Relaxed crystal structures

Ag2TeS (Pca21), relaxed in PBE:
{"group": "Pca2_1", "cell": {"a": 7.841, "b": 6.195, "c": 7.977}, "sites": [["Ag", "4a", 0.1445, 0.2132, 0.867], ["Ag", "4a", 0.8905, 0.3311, 0.1337], ["Te", "4a", 0.0799, 0.8767, 0.1068], ["S", "4a", 0.9352, 0.6261, 0.9068]]}

Ag2TeS (P21/c), relaxed in PBE:
{"group": "P2_1/c", "cell": {"a": 7.372, "b": 7.209, "c": 7.553, "beta": 91.74}, "sites": [["Ag", "4e", 0.4001, 0.1244, 0.8565], ["Ag", "4e", 0.1317, 0.8959, 0.4011], ["Te", "4e", 0.1222, 0.1167, 0.0982], ["S", "4e", 0.4179, 0.9225, 0.5882]]}

Ge4Te2SeS (P1), relaxed in PBE:
{"group": "P1", "cell": {"a": 8.575, "b": 4.293, "c": 6.993, "alpha": 106.24, "beta": 106.14, "gamma": 56.62}, "sites": [["Te", "1a", 0, 0, 0], ["Te", "1a", 0.4971, 0.0136, 0.0066], ["S", "1a", 0.2638, 0.5289, 0.5121], ["Se", "1a", 0.7511, 0.5171, 0.5043], ["Ge", "1a", 0.3525, 0.7142, 0.2674], ["Ge", "1a", 0.8514, 0.7106, 0.2527], ["Ge", "1a", 0.1047, 0.187, 0.7207], ["Ge", "1a", 0.5918, 0.2198, 0.7202]]}
